Relaxed structures: TlCuTiN2

In TlCuTiN2, every Ti atom was replaced by Mn, Zr or Sn. Each began in the structure of TlCuTiN2, and the atoms and the lattice relaxed within its symmetry.

TlCuTiN2 (P-4m2), unstable to distortion according to a learned potential, relaxed in LDA (our DFT code):
{"group": "P-4m2", "cell": {"a": 3.553, "c": 6.146}, "sites": [["Cu", "1a", 0, 0, 0], ["N", "2g", 0, 0.5, 0.1392], ["Ti", "1b", 0.5, 0.5, 0], ["Tl", "1d", 0, 0, 0.5]]}

TlCuTiN2 (P-4m2), unstable to distortion according to a learned potential, relaxed in r2SCAN (our DFT code):
{"group": "P-4m2", "cell": {"a": 3.602, "c": 6.343}, "sites": [["Cu", "1a", 0, 0, 0], ["N", "2g", 0, 0.5, 0.1368], ["Ti", "1b", 0.5, 0.5, 0], ["Tl", "1d", 0, 0, 0.5]]}

TlCuTiN2 (P-4m2), unstable to distortion according to a learned potential, relaxed in BLYP (SIESTA):
{"group": "P-4m2", "cell": {"a": 3.687, "c": 6.597}, "sites": [["Cu", "1a", 0, 0, 0], ["N", "2g", 0, 0.5, 0.1343], ["Ti", "1b", 0.5, 0.5, 0], ["Tl", "1d", 0, 0, 0.5]]}

TlCuMnN2 (P-4m2), spin-polarized, unstable to distortion according to a learned potential, relaxed in LDA (our DFT code) (doubtful):
{"group": "P-4m2", "cell": {"a": 3.402, "c": 6.314}, "sites": [["Cu", "1a", 0, 0, 0], ["Mn", "1b", 0.5, 0.5, 0], ["N", "2g", 0, 0.5, 0.1374], ["Tl", "1d", 0, 0, 0.5]]}

TlCuMnN2 (P-4m2), spin-polarized, unstable to distortion according to a learned potential, relaxed in r2SCAN (our DFT code):
{"group": "P-4m2", "cell": {"a": 3.666, "c": 6.125}, "sites": [["Cu", "1a", 0, 0, 0], ["Mn", "1b", 0.5, 0.5, 0], ["N", "2g", 0, 0.5, 0.1157], ["Tl", "1d", 0, 0, 0.5]]}

TlCuMnN2 (P-4m2), spin-polarized, unstable to distortion according to a learned potential, relaxed in BLYP (SIESTA):
{"group": "P-4m2", "cell": {"a": 3.655, "c": 6.625}, "sites": [["Cu", "1a", 0, 0, 0], ["Mn", "1b", 0.5, 0.5, 0], ["N", "2g", 0, 0.5, 0.1252], ["Tl", "1d", 0, 0, 0.5]]}

TlCuZrN2 (P-4m2), relaxed in LDA (our DFT code):
{"group": "P-4m2", "cell": {"a": 3.771, "c": 5.993}, "sites": [["Cu", "1a", 0, 0, 0], ["N", "2g", 0, 0.5, 0.1506], ["Tl", "1d", 0, 0, 0.5], ["Zr", "1b", 0.5, 0.5, 0]]}

TlCuZrN2 (P-4m2), relaxed in r2SCAN (our DFT code):
{"group": "P-4m2", "cell": {"a": 3.818, "c": 6.214}, "sites": [["Cu", "1a", 0, 0, 0], ["N", "2g", 0, 0.5, 0.1476], ["Tl", "1d", 0, 0, 0.5], ["Zr", "1b", 0.5, 0.5, 0]]}

TlCuZrN2 (P-4m2), relaxed in BLYP (SIESTA):
{"group": "P-4m2", "cell": {"a": 3.894, "c": 6.496}, "sites": [["Cu", "1a", 0, 0, 0], ["N", "2g", 0, 0.5, 0.1451], ["Tl", "1d", 0, 0, 0.5], ["Zr", "1b", 0.5, 0.5, 0]]}

TlCuSnN2 (P-4m2), unstable to distortion according to a learned potential, relaxed in LDA (our DFT code):
{"group": "P-4m2", "cell": {"a": 3.775, "c": 5.971}, "sites": [["Cu", "1a", 0, 0, 0], ["N", "2g", 0, 0.5, 0.1673], ["Sn", "1b", 0.5, 0.5, 0], ["Tl", "1d", 0, 0, 0.5]]}

TlCuSnN2 (P-4m2), unstable to distortion according to a learned potential, relaxed in r2SCAN (our DFT code):
{"group": "P-4m2", "cell": {"a": 3.817, "c": 6.21}, "sites": [["Cu", "1a", 0, 0, 0], ["N", "2g", 0, 0.5, 0.1605], ["Sn", "1b", 0.5, 0.5, 0], ["Tl", "1d", 0, 0, 0.5]]}

TlCuSnN2 (P-4m2), unstable to distortion according to a learned potential, relaxed in BLYP (SIESTA):
{"group": "P-4m2", "cell": {"a": 3.99, "c": 6.424}, "sites": [["Cu", "1a", 0, 0, 0], ["N", "2g", 0, 0.5, 0.1617], ["Sn", "1b", 0.5, 0.5, 0], ["Tl", "1d", 0, 0, 0.5]]}

TlCuZrN2 (P-4m2), held on the lattice of TlCuTiN2, relaxed in PBEsol (VASP):
{"group": "P-4m2", "cell": {"a": 3.589, "c": 6.238}, "sites": [["Cu", "1a", 0, 0, 0], ["N", "2g", 0, 0.5, 0.1669], ["Tl", "1d", 0, 0, 0.5], ["Zr", "1b", 0.5, 0.5, 0]]}

TlCuZrN2 (P-4m2), held on the lattice of TlCuTiN2, relaxed in LDA (our DFT code):
{"group": "P-4m2", "cell": {"a": 3.553, "c": 6.147}, "sites": [["Cu", "1a", 0, 0, 0], ["N", "2g", 0, 0.5, 0.1685], ["Tl", "1d", 0, 0, 0.5], ["Zr", "1b", 0.5, 0.5, 0]]}

TlCuZrN2 (P-4m2), held on the lattice of TlCuTiN2, relaxed in r2SCAN (our DFT code):
{"group": "P-4m2", "cell": {"a": 3.602, "c": 6.344}, "sites": [["Cu", "1a", 0, 0, 0], ["N", "2g", 0, 0.5, 0.1646], ["Tl", "1d", 0, 0, 0.5], ["Zr", "1b", 0.5, 0.5, 0]]}

TlCuZrN2 (P-4m2), held on the lattice of TlCuTiN2, relaxed in BLYP (SIESTA):
{"group": "P-4m2", "cell": {"a": 3.687, "c": 6.597}, "sites": [["Cu", "1a", 0, 0, 0], ["N", "2g", 0, 0.5, 0.1608], ["Tl", "1d", 0, 0, 0.5], ["Zr", "1b", 0.5, 0.5, 0]]}
